Relaxed crystal structures

Al6S7 (P21/m), relaxed in r2SCAN:
{"group": "P2_1/m", "cell": {"a": 8.457, "b": 3.585, "c": 16.198, "beta": 100.83}, "sites": [["Al", "2e", 0.0171, 0.25, 0.1038], ["Al", "2e", 0.0797, 0.25, 0.6281], ["Al", "2e", 0.3285, 0.25, 0.9705], ["Al", "2e", 0.4666, 0.25, 0.7793], ["Al", "2e", 0.6425, 0.25, 0.4513], ["Al", "2e", 0.8148, 0.25, 0.6852], ["S", "2e", 0.1247, 0.25, 0.8525], ["S", "2e", 0.1738, 0.25, 0.5028], ["S", "2e", 0.2223, 0.25, 0.2291], ["S", "2e", 0.5352, 0.25, 0.0872], ["S", "2e", 0.5609, 0.25, 0.5894], ["S", "2e", 0.7473, 0.25, 0.3212], ["S", "2e", 0.8336, 0.25, 0.9679]]}

Ga6Se7 (P21/m), relaxed in r2SCAN:
{"group": "P2_1/m", "cell": {"a": 9.125, "b": 3.751, "c": 18.704, "beta": 100.7}, "sites": [["Ga", "2e", -0.03, 0.25, 0.0697], ["Ga", "2e", 0.0865, 0.25, 0.6319], ["Ga", "2e", 0.3887, 0.25, 0.943], ["Ga", "2e", 0.5697, 0.25, 0.7519], ["Ga", "2e", 0.6416, 0.25, 0.4194], ["Ga", "2e", 0.8333, 0.25, 0.6647], ["Se", "2e", 0.1549, 0.25, 0.8674], ["Se", "2e", 0.1898, 0.25, 0.5182], ["Se", "2e", 0.1861, 0.25, 0.2508], ["Se", "2e", 0.4574, 0.25, 0.0785], ["Se", "2e", 0.5597, 0.25, 0.5978], ["Se", "2e", 0.7577, 0.25, 0.3076], ["Se", "2e", 0.8452, 0.25, 0.9411]]}

Ga6S7 (P21/m), relaxed in r2SCAN:
{"group": "P2_1/m", "cell": {"a": 8.704, "b": 3.617, "c": 16.982, "beta": 102.63}, "sites": [["Ga", "2e", -0.0087, 0.25, 0.0796], ["Ga", "2e", 0.1109, 0.25, 0.6338], ["Ga", "2e", 0.377, 0.25, 0.9413], ["Ga", "2e", 0.5663, 0.25, 0.759], ["Ga", "2e", 0.6329, 0.25, 0.4456], ["Ga", "2e", 0.849, 0.25, 0.6689], ["S", "2e", 0.1412, 0.25, 0.8621], ["S", "2e", 0.1837, 0.25, 0.5093], ["S", "2e", 0.1864, 0.25, 0.2483], ["S", "2e", 0.475, 0.25, 0.0819], ["S", "2e", 0.5733, 0.25, 0.5889], ["S", "2e", 0.7238, 0.25, 0.3156], ["S", "2e", 0.841, 0.25, 0.9444]]}
